Relaxed crystal structures

Na2Cd(SO4)2 (C2/c), relaxed in r2SCAN+rVV10:
{"group": "C2/c", "cell": {"a": 9.886, "b": 8.185, "c": 8.482, "beta": 113.24}, "sites": [["Na", "8f", 0.1372, 0.0535, 0.434], ["Cd", "4e", 0, 0.5645, 0.25], ["S", "8f", 0.1899, 0.2866, 0.1905], ["O", "8f", 0.1173, 0.1271, 0.1346], ["O", "8f", 0.1346, 0.4123, 0.0547], ["O", "8f", 0.1481, 0.2263, 0.753], ["O", "8f", 0.1584, 0.3435, 0.34]]}

Ba2CdGe2O7 (P-421m), relaxed in r2SCAN+rVV10:
{"group": "P-42_1m", "cell": {"a": 8.625, "c": 5.504}, "sites": [["Ba", "4e", 0.1649, 0.6649, 0.4931], ["Cd", "2a", 0, 0, 0], ["Ge", "4e", 0.3622, 0.8622, 0.0529], ["O", "2c", 0, 0.5, 0.8345], ["O", "4e", 0.3597, 0.8597, 0.7401], ["O", "8f", 0.0771, 0.196, 0.7885]]}

Mg5CdO6 (C2/m), relaxed in r2SCAN+rVV10:
{"group": "C2/m", "cell": {"a": 5.272, "b": 9.123, "c": 5.262, "beta": 109.63}, "sites": [["Mg", "2a", 0, 0, 0], ["Mg", "4g", 0, 0.3333, 0], ["Mg", "4h", 0, 0.1675, 0.5], ["Cd", "2d", 0, 0.5, 0.5], ["O", "4i", 0.237, 0, 0.7657], ["O", "8j", 0.2373, 0.1761, 0.2433]]}

PbMgCdO4 (Imma), relaxed in r2SCAN+rVV10:
{"group": "Imma", "cell": {"a": 6.295, "b": 6.609, "c": 8.949}, "sites": [["Pb", "4a", 0, 0, 0], ["Mg", "4c", 0.25, 0.25, 0.25], ["Cd", "4e", 0, 0.25, 0.6423], ["O", "8h", 0, 0.0354, 0.2366], ["O", "8i", 0.2316, 0.25, 0.013]]}

PbMgCdO4 (P4122), relaxed in r2SCAN+rVV10:
{"group": "P4_122", "cell": {"a": 6.396, "c": 9.085}, "sites": [["Mg", "4a", 0, 0.2304, 0], ["Pb", "4b", 0.5, 0.2289, 0], ["Cd", "4c", 0.2503, 0.2503, 0.375], ["O", "8d", 0.982, 0.2429, 0.2306], ["O", "8d", 0.5361, 0.2453, 0.2413]]}
